Relaxed structures from a DFT study of an interstitial O2 molecule in amorphous In-Ga-Zn oxide (In:Ga:Zn = 2:1:1)

They can include metastable forms and reference structures, such as a clean host or a free molecule. Learned potentials proposed many of the starting structures, and made any amorphous part.

A periodic cell (Ga18In36O101Zn18, charge -2), relaxed in HSE06:
173
Lattice="13.1053 0 0 0 13.1053 0 0 0 13.1053" pbc="T T T"
O 4.895 11.416 0.184
O 2.129 2.117 0.274
O 2.303 5.535 0.317
Zn 11.624 11.424 0.424
O 6.489 0.523 0.538
O 12.334 1.018 0.524
O 9.052 4.364 0.452
In 11.16 4.669 0.462
O 10.343 6.882 0.523
In 2.879 11.038 0.539
In 8.502 12.979 0.622
Ga 1.018 0.665 0.722
In 8.065 6.3 0.832
Ga 8.886 9.786 0.768
In 4.385 5.531 0.858
O 7.659 8.383 1.013
In 5.753 2.382 1.115
In 0.941 6.885 1.284
O 1.901 9.422 1.334
O 10.237 12.306 1.519
O 4.868 8.698 1.628
O 12.489 5.592 1.896
O 6.236 5.731 1.87
O 8.892 1.49 2.014
In 10.957 1.248 2.064
O 12.557 11.18 2.07
In 5.444 12.169 2.09
O 4.404 1.287 2.317
In 2.63 2.555 2.299
O 10.94 3.381 2.34
O 12.669 8.168 2.423
O 9.785 9.542 2.408
Ga 0.439 9.737 2.391
O 1.547 0.332 2.474
In 10.681 7.588 2.538
O 6.928 3.082 2.617
In 8.903 3.81 2.562
O 3.916 4.221 2.575
O 7.005 10.827 2.552
O 3.596 11.234 2.57
O 2.459 7.077 2.729
O 9.17 5.986 2.811
In 6.567 8.81 2.833
O 0.626 2.848 2.854
In 3.249 8.981 2.964
In 10.828 11.219 3.293
In 12.548 4.34 3.478
Zn 7.668 1.407 3.582
O 6.301 0.111 3.73
Zn 3.099 5.609 3.701
In 5.88 4.506 3.774
Zn 2.307 12.041 3.792
O 11.62 0.491 3.864
O 1.482 9.926 3.985
In 0.473 1.161 4.16
Ga 4.642 1.209 4.228
Zn 7.563 11.645 4.246
O 2.761 2.061 4.41
O 4.769 9.107 4.374
O 6.976 7.639 4.463
O 9.402 11.861 4.612
O 10.35 7.776 4.692
O 7.816 4.547 4.754
O 4.71 5.87 4.774
O 8.892 1.895 4.924
In 8.633 6.479 4.875
O 1.78 4.994 5.022
O 11.918 10.339 4.995
O 3.932 12.734 4.958
O 5.454 2.645 5.065
O 11.601 5 5.116
Zn 10.12 0.47 5.229
Ga 0.352 9.349 5.342
Ga 5.181 7.554 5.368
Zn 4.717 10.84 5.427
O 1.141 12.655 5.358
Ga 2.066 3.253 5.637
O 0.366 7.503 5.645
O 0.284 2.662 5.696
O 6.596 10.769 5.661
Zn 10.388 9.455 5.778
O 3.139 7.776 6.11
Ga 1.897 6.461 6.165
In 11.549 6.786 6.287
In 8.148 3.189 6.357
In 12.004 3.771 6.751
O 9.524 6.304 6.824
In 2.901 12.868 6.807
O 11.064 0.162 6.928
O 3.499 10.886 6.901
In 12.894 12.137 6.93
Zn 4.957 2.479 6.978
O 0.732 10.147 6.996
O 2.946 2.853 7.147
O 5.79 7.393 7.066
O 9.254 10.148 7.136
O 10.066 3.221 7.211
Ga 7.488 10.726 7.192
O 11.233 8.499 7.475
O 6.882 2.093 7.646
In 2.56 9.157 7.551
O 7.958 12.417 7.733
O 2.254 5.464 7.791
O 4.546 0.583 7.944
O 7.493 4.713 7.913
O 12.363 5.539 7.873
Zn 5.765 5.707 7.903
O 1.194 0.301 7.955
Zn 10.681 1.729 8.182
In 9.939 12.046 8.332
Zn 6.485 0.321 8.356
O 4.955 4.009 8.401
Ga 8.988 5.63 8.435
O 1.007 7.857 8.45
O 12.405 2.701 8.636
Zn 5.536 8.537 8.581
Ga 3.098 3.959 8.724
O 6.958 9.795 8.67
O 11.935 11.327 8.659
Ga 0.833 6.088 8.814
In 9.558 8.8 8.767
In 12.677 9.327 8.794
Ga 0.784 1.691 9.109
Zn 6.714 3.342 9.162
O 3.801 9.141 9.189
O 8.389 7.223 9.329
Zn 3.553 0.661 9.612
O 10.009 0.734 9.642
O 2.408 2.392 9.716
O 5.537 6.746 9.73
O 9.808 4.766 9.803
O 9.27 10.689 9.862
O 0.731 4.745 10.043
O 2.663 12.069 10.034
In 11.79 4.296 10.086
O 11.169 8.789 10.261
Ga 3.684 10.582 10.285
O 0.865 9.933 10.422
O 7.17 13.051 10.437
O 0.151 0.884 10.624
O 3.435 4.642 10.577
In 7.344 10.748 10.595
O 5.328 11.265 10.597
Ga 8.512 1.188 10.676
O 7.726 2.835 10.683
Ga 7.111 7.152 10.707
Ga 4.05 6.393 10.809
O 2.325 7.076 10.768
In 0.716 11.988 10.855
Zn 10.728 10.597 11.067
O 4.424 1.267 11.224
O 11.901 6.129 11.262
O 6.751 8.847 11.36
Zn 8.746 4.305 11.495
Ga 1.679 8.64 11.473
In 11.456 1.122 11.677
Zn 1.493 5.455 11.685
O 11.852 11.99 11.715
In 3.275 2.873 11.783
O 11.223 3.24 11.809
O 7.708 5.953 11.884
O 3.251 9.653 11.933
In 5.568 12.871 11.89
O 9.44 0.908 12.229
In 11.453 7.954 12.218
O 12.67 5.558 12.361
O 4.786 6.9 12.406
O 0.393 8.115 12.675
In 5.275 8.935 12.787
O 8.052 11.114 12.803
O 1.495 12.286 12.835
O 10.512 9.745 12.86
O 4.791 3.647 13.007
